Relaxed structures from a DFT study of BHN(C(CH3)(NCH3))(CH3) adsorbed on Ru(10-15)

They can include metastable forms and reference structures, such as a clean host or a free molecule. Learned potentials proposed many of the starting structures, and made any amorphous part.

A slab (BC4H10N2Ru80), relaxed in rev-vdW-DF2 with the first 40 atoms held:
97
Lattice="12.5651 0 0 -1.1695 10.7792 0 0 0 25" pbc="T T F"
Ru 6.883 0.747 6
Ru 6.591 3.442 6
Ru 6.299 6.136 6
Ru 6.006 8.831 6
Ru 0.308 0.034 6.134
Ru 0.016 2.728 6.134
Ru -0.276 5.423 6.134
Ru -0.569 8.118 6.134
Ru 4.544 1.856 6.803
Ru 4.252 4.551 6.803
Ru 3.96 7.246 6.803
Ru 3.667 9.941 6.803
Ru 10.535 1.143 6.937
Ru 10.242 3.838 6.937
Ru 9.95 6.533 6.937
Ru 9.657 9.227 6.937
Ru 2.498 0.271 7.607
Ru 2.205 2.966 7.607
Ru 1.913 5.661 7.607
Ru 1.621 8.355 7.607
Ru 8.196 2.252 7.741
Ru 7.903 4.947 7.741
Ru 7.611 7.642 7.741
Ru 7.318 10.337 7.741
Ru 0.159 1.381 8.411
Ru -0.134 4.075 8.411
Ru -0.426 6.77 8.411
Ru -0.718 9.465 8.411
Ru 6.149 0.667 8.544
Ru 5.857 3.362 8.544
Ru 5.564 6.057 8.544
Ru 5.272 8.752 8.544
Ru 10.385 2.49 9.214
Ru 10.092 5.185 9.214
Ru 9.8 7.88 9.214
Ru 9.508 10.574 9.214
Ru 3.81 1.777 9.348
Ru 3.518 4.471 9.348
Ru 3.225 7.166 9.348
Ru 2.933 9.861 9.348
Ru 8.342 0.906 9.993
Ru 8.05 3.593 10.005
Ru 7.765 6.292 10.009
Ru 7.46 8.988 10.009
Ru 1.764 0.186 10.114
Ru 1.473 2.892 10.114
Ru 1.185 5.583 10.115
Ru 0.893 8.281 10.118
Ru 5.993 2.02 10.796
Ru 5.709 4.718 10.798
Ru 5.419 7.398 10.799
Ru 5.119 10.089 10.797
Ru 11.681 3.991 10.947
Ru 11.377 6.687 10.937
Ru 11.087 9.388 10.948
Ru 11.967 1.301 10.961
Ru 3.929 0.418 11.634
Ru 3.341 5.817 11.643
Ru 3.058 8.509 11.647
Ru 3.643 3.119 11.652
Ru 9.338 5.092 11.738
Ru 9.041 7.795 11.738
Ru 8.783 10.443 11.709
Ru 9.65 2.434 11.775
Ru 1.63 1.524 12.294
Ru 1.329 4.263 12.323
Ru 0.976 6.935 12.324
Ru 0.693 9.617 12.334
Ru 7.535 0.811 12.549
Ru 7.237 3.539 12.473
Ru 6.973 6.21 12.475
Ru 6.655 8.874 12.476
Ru 11.604 5.362 13.089
Ru 11.307 8.03 13.093
Ru 12.216 0.011 13.194
Ru 5.287 1.954 13.236
Ru 11.97 2.657 13.154
Ru 5.02 4.634 13.234
Ru 4.729 7.322 13.234
Ru 4.413 9.997 13.239
B 9.458 1.004 13.406
H 8.136 0.95 14.114
N 10.415 0.672 14.496
N 0.008 1.44 14.773
C 11.238 1.809 14.936
H 8.458 9.585 15.058
H 2.042 1.585 15.248
C 8.879 10.477 15.543
C 1.068 1.743 15.73
H 9.7 2.99 15.832
C 10.722 2.655 16.065
H 1.016 2.787 16.079
H 9.776 10.187 16.11
H 9.296 0.123 16.229
H 11.345 3.549 16.204
H 0.988 1.065 16.597
H 10.7 2.098 17.02

A slab (BC4H10N2Ru80), relaxed in rev-vdW-DF2 with the first 40 atoms held:
97
Lattice="12.5651 0 0 -1.1695 10.7792 0 0 0 25" pbc="T T F"
Ru 6.883 0.747 6
Ru 6.591 3.442 6
Ru 6.299 6.136 6
Ru 6.006 8.831 6
Ru 0.308 0.034 6.134
Ru 0.016 2.728 6.134
Ru -0.276 5.423 6.134
Ru -0.569 8.118 6.134
Ru 4.544 1.856 6.803
Ru 4.252 4.551 6.803
Ru 3.96 7.246 6.803
Ru 3.667 9.941 6.803
Ru 10.535 1.143 6.937
Ru 10.242 3.838 6.937
Ru 9.95 6.533 6.937
Ru 9.657 9.227 6.937
Ru 2.498 0.271 7.607
Ru 2.205 2.966 7.607
Ru 1.913 5.661 7.607
Ru 1.621 8.355 7.607
Ru 8.196 2.252 7.741
Ru 7.903 4.947 7.741
Ru 7.611 7.642 7.741
Ru 7.318 10.337 7.741
Ru 0.159 1.381 8.411
Ru -0.134 4.075 8.411
Ru -0.426 6.77 8.411
Ru -0.718 9.465 8.411
Ru 6.149 0.667 8.544
Ru 5.857 3.362 8.544
Ru 5.564 6.057 8.544
Ru 5.272 8.752 8.544
Ru 10.385 2.49 9.214
Ru 10.092 5.185 9.214
Ru 9.8 7.88 9.214
Ru 9.508 10.574 9.214
Ru 3.81 1.777 9.348
Ru 3.518 4.471 9.348
Ru 3.225 7.166 9.348
Ru 2.933 9.861 9.348
Ru 8.342 0.902 10.012
Ru 8.054 3.6 10.013
Ru 7.764 6.295 10.01
Ru 7.466 8.99 10.007
Ru 1.767 0.188 10.116
Ru 1.474 2.881 10.122
Ru 1.182 5.582 10.107
Ru 0.887 8.268 10.11
Ru 6.002 2.015 10.794
Ru 5.708 4.709 10.799
Ru 5.419 7.405 10.799
Ru 5.123 10.097 10.797
Ru 11.981 1.304 10.924
Ru 11.678 3.996 10.942
Ru 11.378 6.683 10.942
Ru 11.1 9.403 10.943
Ru 3.919 0.429 11.647
Ru 3.629 3.118 11.645
Ru 3.347 5.822 11.639
Ru 3.042 8.504 11.644
Ru 9.327 5.117 11.745
Ru 9.042 7.801 11.731
Ru 9.611 2.409 11.793
Ru 8.758 10.49 11.764
Ru 1.576 1.51 12.339
Ru 1.313 4.247 12.321
Ru 0.975 6.909 12.327
Ru 0.755 9.594 12.31
Ru 7.52 0.804 12.485
Ru 7.231 3.531 12.477
Ru 6.966 6.208 12.475
Ru 6.659 8.899 12.478
Ru 11.941 2.683 13.096
Ru 11.617 5.347 13.091
Ru 11.311 8.038 13.075
Ru 5.302 1.943 13.227
Ru 5.015 4.638 13.231
Ru 4.731 7.334 13.233
Ru 4.426 10.02 13.229
Ru 10.997 10.733 13.15
H 10.114 2.564 13.523
B 10.293 1.046 13.551
N 9.912 0.797 14.988
H 8.38 2.214 14.96
N 10.712 10.405 15.159
H 0.092 9.705 15.45
C 8.744 1.413 15.618
C 10.743 0.024 15.72
H 7.921 0.689 15.741
C -0.869 9.691 15.977
H 11.41 8.635 16.139
H 9 1.854 16.593
H -0.731 10.172 16.96
C 9.2 10.417 17.122
H 8.112 10.355 17.234
H 9.629 9.443 17.382
H 10.743 0.375 17.852

A slab (BC4H10N2Ru80), relaxed in rev-vdW-DF2 with the first 40 atoms held:
97
Lattice="12.5651 0 0 -1.1695 10.7792 0 0 0 25" pbc="T T F"
Ru 6.883 0.747 6
Ru 6.591 3.442 6
Ru 6.299 6.136 6
Ru 6.006 8.831 6
Ru 0.308 0.034 6.134
Ru 0.016 2.728 6.134
Ru -0.276 5.423 6.134
Ru -0.569 8.118 6.134
Ru 4.544 1.856 6.803
Ru 4.252 4.551 6.803
Ru 3.96 7.246 6.803
Ru 3.667 9.941 6.803
Ru 10.535 1.143 6.937
Ru 10.242 3.838 6.937
Ru 9.95 6.533 6.937
Ru 9.657 9.227 6.937
Ru 2.498 0.271 7.607
Ru 2.205 2.966 7.607
Ru 1.913 5.661 7.607
Ru 1.621 8.355 7.607
Ru 8.196 2.252 7.741
Ru 7.903 4.947 7.741
Ru 7.611 7.642 7.741
Ru 7.318 10.337 7.741
Ru 0.159 1.381 8.411
Ru -0.134 4.075 8.411
Ru -0.426 6.77 8.411
Ru -0.718 9.465 8.411
Ru 6.149 0.667 8.544
Ru 5.857 3.362 8.544
Ru 5.564 6.057 8.544
Ru 5.272 8.752 8.544
Ru 10.385 2.49 9.214
Ru 10.092 5.185 9.214
Ru 9.8 7.88 9.214
Ru 9.508 10.574 9.214
Ru 3.81 1.777 9.348
Ru 3.518 4.471 9.348
Ru 3.225 7.166 9.348
Ru 2.933 9.861 9.348
Ru 8.319 0.929 10.013
Ru 8.052 3.596 10.009
Ru 7.751 6.295 9.998
Ru 7.463 8.988 9.994
Ru 1.769 0.194 10.126
Ru 1.475 2.887 10.113
Ru 1.183 5.585 10.116
Ru 0.887 8.275 10.12
Ru 5.999 2.02 10.778
Ru 5.712 4.706 10.804
Ru 5.404 7.39 10.798
Ru 5.13 10.104 10.81
Ru 11.976 1.298 10.937
Ru 11.676 3.994 10.932
Ru 11.384 6.694 10.94
Ru 11.102 9.385 10.939
Ru 3.933 0.403 11.644
Ru 9.633 2.423 11.741
Ru 3.631 3.124 11.651
Ru 9.328 5.11 11.744
Ru 3.345 5.817 11.66
Ru 9.06 7.779 11.737
Ru 3.036 8.511 11.657
Ru 8.773 10.542 11.679
Ru 1.579 1.532 12.337
Ru 1.281 4.232 12.324
Ru 0.984 6.926 12.338
Ru 0.69 9.616 12.344
Ru 7.273 3.515 12.468
Ru 6.957 6.173 12.468
Ru 6.712 8.873 12.467
Ru 7.611 0.8 12.674
Ru 11.898 2.675 13.082
Ru 11.596 5.332 13.084
Ru 11.259 8.06 13.121
Ru 10.992 10.719 13.108
Ru 5.247 1.978 13.2
Ru 5.025 4.639 13.232
Ru 4.716 7.309 13.229
Ru 4.469 9.993 13.268
B 9.051 9.268 13.398
H 10.258 9.301 14.197
N 7.794 9.39 14.279
C 7.303 10.767 14.487
N 7.075 0.126 14.611
H 10.411 0.727 15.013
H 7.951 7.5 15.185
H 9.114 1.901 15.29
C 9.368 0.836 15.358
H 5.473 1.139 15.533
C 7.656 8.52 15.466
C 6.548 0.95 15.712
H 7.066 1.912 15.82
H 6.608 8.51 15.802
H 8.31 8.875 16.282
H 9.322 0.521 16.417
H 6.628 0.386 16.659

A slab (BC4H10N2Ru80), relaxed in rev-vdW-DF2 with the first 40 atoms held:
97
Lattice="12.5651 0 0 -1.1695 10.7792 0 0 0 25" pbc="T T F"
Ru 6.883 0.747 6
Ru 6.591 3.442 6
Ru 6.299 6.136 6
Ru 6.006 8.831 6
Ru 0.308 0.034 6.134
Ru 0.016 2.728 6.134
Ru -0.276 5.423 6.134
Ru -0.569 8.118 6.134
Ru 4.544 1.856 6.803
Ru 4.252 4.551 6.803
Ru 3.96 7.246 6.803
Ru 3.667 9.941 6.803
Ru 10.535 1.143 6.937
Ru 10.242 3.838 6.937
Ru 9.95 6.533 6.937
Ru 9.657 9.227 6.937
Ru 2.498 0.271 7.607
Ru 2.205 2.966 7.607
Ru 1.913 5.661 7.607
Ru 1.621 8.355 7.607
Ru 8.196 2.252 7.741
Ru 7.903 4.947 7.741
Ru 7.611 7.642 7.741
Ru 7.318 10.337 7.741
Ru 0.159 1.381 8.411
Ru -0.134 4.075 8.411
Ru -0.426 6.77 8.411
Ru -0.718 9.465 8.411
Ru 6.149 0.667 8.544
Ru 5.857 3.362 8.544
Ru 5.564 6.057 8.544
Ru 5.272 8.752 8.544
Ru 10.385 2.49 9.214
Ru 10.092 5.185 9.214
Ru 9.8 7.88 9.214
Ru 9.508 10.574 9.214
Ru 3.81 1.777 9.348
Ru 3.518 4.471 9.348
Ru 3.225 7.166 9.348
Ru 2.933 9.861 9.348
Ru 8.343 0.906 10.017
Ru 8.055 3.597 10.018
Ru 7.765 6.293 10.011
Ru 7.482 8.986 10.01
Ru 1.761 0.204 10.104
Ru 1.481 2.896 10.102
Ru 1.181 5.591 10.12
Ru 0.897 8.27 10.11
Ru 5.978 2.014 10.808
Ru 5.713 4.706 10.798
Ru 5.419 7.398 10.793
Ru 5.118 10.094 10.802
Ru 11.955 1.296 10.924
Ru 11.669 3.995 10.935
Ru 11.377 6.681 10.928
Ru 11.084 9.387 10.949
Ru 3.955 0.414 11.617
Ru 3.634 3.14 11.631
Ru 3.34 5.81 11.646
Ru 3.065 8.495 11.633
Ru 9.342 5.108 11.742
Ru 9.063 7.792 11.732
Ru 8.731 10.48 11.735
Ru 9.613 2.399 11.755
Ru 1.269 4.238 12.325
Ru 0.984 6.924 12.324
Ru 0.725 9.615 12.312
Ru 1.58 1.611 12.356
Ru 7.534 0.825 12.487
Ru 7.234 3.495 12.487
Ru 6.966 6.199 12.475
Ru 6.68 8.897 12.471
Ru 11.895 2.663 13.07
Ru 11.599 5.355 13.082
Ru 5.026 4.637 13.235
Ru 4.745 7.31 13.225
Ru 11.339 8.079 13.152
Ru 4.481 9.985 13.242
Ru 11.07 10.757 13.154
Ru 5.256 1.893 13.301
B 3.067 0.564 13.612
H 3.788 1.386 14.374
N 1.156 10.206 14.359
H 2.836 9.007 14.819
N 11.446 9.407 14.785
C -0.222 10.499 14.824
C 1.891 9.335 15.294
H 1.299 8.432 15.511
H 9.773 8.433 15.584
H 1.548 1.542 15.771
C 10.509 9.184 15.896
C 0.89 0.689 15.985
H 12.44 1.079 16.142
H 2.125 9.876 16.227
H 9.965 10.099 16.177
H 11.058 8.807 16.776
H 1.222 0.214 16.927

A slab (BC4H10N2Ru80), relaxed in rev-vdW-DF2 with the first 40 atoms held:
97
Lattice="12.5651 0 0 -1.1695 10.7792 0 0 0 25" pbc="T T F"
Ru 6.883 0.747 6
Ru 6.591 3.442 6
Ru 6.299 6.136 6
Ru 6.006 8.831 6
Ru 0.308 0.034 6.134
Ru 0.016 2.728 6.134
Ru -0.276 5.423 6.134
Ru -0.569 8.118 6.134
Ru 4.544 1.856 6.803
Ru 4.252 4.551 6.803
Ru 3.96 7.246 6.803
Ru 3.667 9.941 6.803
Ru 10.535 1.143 6.937
Ru 10.242 3.838 6.937
Ru 9.95 6.533 6.937
Ru 9.657 9.227 6.937
Ru 2.498 0.271 7.607
Ru 2.205 2.966 7.607
Ru 1.913 5.661 7.607
Ru 1.621 8.355 7.607
Ru 8.196 2.252 7.741
Ru 7.903 4.947 7.741
Ru 7.611 7.642 7.741
Ru 7.318 10.337 7.741
Ru 0.159 1.381 8.411
Ru -0.134 4.075 8.411
Ru -0.426 6.77 8.411
Ru -0.718 9.465 8.411
Ru 6.149 0.667 8.544
Ru 5.857 3.362 8.544
Ru 5.564 6.057 8.544
Ru 5.272 8.752 8.544
Ru 10.385 2.49 9.214
Ru 10.092 5.185 9.214
Ru 9.8 7.88 9.214
Ru 9.508 10.574 9.214
Ru 3.81 1.777 9.348
Ru 3.518 4.471 9.348
Ru 3.225 7.166 9.348
Ru 2.933 9.861 9.348
Ru 8.338 0.906 10.006
Ru 8.043 3.6 9.999
Ru 7.761 6.296 10.006
Ru 7.456 8.979 10.009
Ru 1.766 0.191 10.12
Ru 1.473 2.888 10.118
Ru 1.181 5.579 10.113
Ru 0.892 8.272 10.113
Ru 5.998 2.015 10.809
Ru 5.707 4.712 10.798
Ru 5.413 7.404 10.806
Ru 5.126 10.104 10.815
Ru 11.98 1.299 10.938
Ru 11.677 3.99 10.939
Ru 11.379 6.687 10.936
Ru 11.097 9.384 10.937
Ru 3.925 0.423 11.649
Ru 3.338 5.824 11.647
Ru 3.052 8.512 11.64
Ru 9.642 2.436 11.726
Ru 3.628 3.114 11.654
Ru 9.329 5.097 11.744
Ru 9.052 7.793 11.724
Ru 8.788 10.459 11.688
Ru 1.573 1.535 12.34
Ru 1.287 4.229 12.331
Ru 0.984 6.917 12.326
Ru 0.708 9.611 12.33
Ru 7.569 0.819 12.531
Ru 7.235 3.543 12.471
Ru 6.965 6.189 12.465
Ru 6.687 8.925 12.55
Ru 11.87 2.627 13.118
Ru 11.598 5.363 13.087
Ru 11.316 8.032 13.086
Ru 10.989 10.748 13.112
Ru 5.292 1.948 13.235
Ru 5.008 4.636 13.226
Ru 4.694 7.312 13.235
Ru 4.385 10.032 13.247
B 10.039 1.051 13.374
H 11.284 1.225 14.225
N 8.887 0.798 14.39
N 7.424 9.229 14.547
H 8.427 2.823 14.7
H 6.943 7.223 14.942
C 7.87 10.328 15.074
H 8.659 7.624 15.176
C 8.584 1.924 15.313
C 7.629 7.995 15.322
H 7.665 1.709 15.878
H 9.419 2.129 16.001
H 10.459 0.446 16.414
H 7.429 8.145 16.393
C 8.625 10.355 16.376
H 9.244 9.456 16.484
H 7.944 10.407 17.242
